Relaxed point defects in GaSiSe3 (P-31m)

Each is one defect in a periodic cell, named by the atoms that it adds and removes. Nearby atoms may have rearranged, and its site needn't be the most stable one. Unless it was free, the lattice is the bulk crystal's, which may come from another functional.

One Se vacancy (Ga12Se35Si12), relaxed in r2SCAN+rVV10:
59
Lattice="-9.4726 -5.469 0 9.4726 -5.469 0 -18.9452 0 13.3632" pbc="T T T"
Ga -3.051 -9.177 0.025
Ga -3.051 -1.762 0.025
Ga -0.015 -7.307 0.074
Ga -0.015 -3.631 0.074
Si -3.228 -5.469 1.073
Si 3.151 -5.469 1.106
Se 2.071 -7.411 1.629
Se -4.421 -7.339 1.594
Si -9.209 -5.469 1.639
Se -4.421 -3.599 1.594
Se 2.071 -3.527 1.629
Se -1.158 -9.016 1.677
Se -1.025 -5.469 1.678
Se 5.356 -5.469 1.658
Se -1.158 -1.922 1.677
Se -5.241 -9.022 5.01
Se -8.4 -7.395 5.012
Se -2.09 -7.384 5.001
Se -11.717 -5.469 5.004
Se -5.418 -5.469 4.998
Se 0.913 -5.469 5.015
Se -2.09 -3.554 5.001
Se -8.4 -3.543 5.012
Se -5.241 -1.916 5.01
Si -9.502 -5.469 5.535
Si -3.202 -5.469 5.535
Si -15.819 -5.469 5.555
Ga -9.503 -9.111 6.677
Ga -12.656 -7.298 6.665
Ga -6.353 -7.293 6.672
Ga -12.656 -3.64 6.665
Ga -6.353 -3.645 6.672
Ga -9.503 -1.827 6.677
Si -15.814 -5.469 7.813
Si -9.505 -5.469 7.794
Si -3.191 -5.469 7.791
Se -13.768 -9.022 8.332
Se -10.608 -7.387 8.338
Se -19.923 -5.469 8.332
Se -13.593 -5.469 8.335
Se -7.292 -5.469 8.337
Se -10.608 -3.551 8.338
Se -13.768 -1.916 8.332
Se -16.921 -7.386 8.353
Se -16.921 -3.552 8.353
Se -14.566 -7.278 11.58
Se -24.293 -5.469 11.607
Se -14.566 -3.661 11.58
Se -20.98 -7.397 11.682
Se -18.024 -5.469 11.703
Se -20.98 -3.541 11.682
Se -17.8 -9.059 11.834
Se -11.465 -5.469 11.802
Se -17.8 -1.879 11.834
Si -22.073 -5.469 12.178
Si -15.814 -5.469 12.209
Si -9.336 -5.469 12.701
Ga -15.606 -8.924 13.084
Ga -15.606 -2.014 13.084
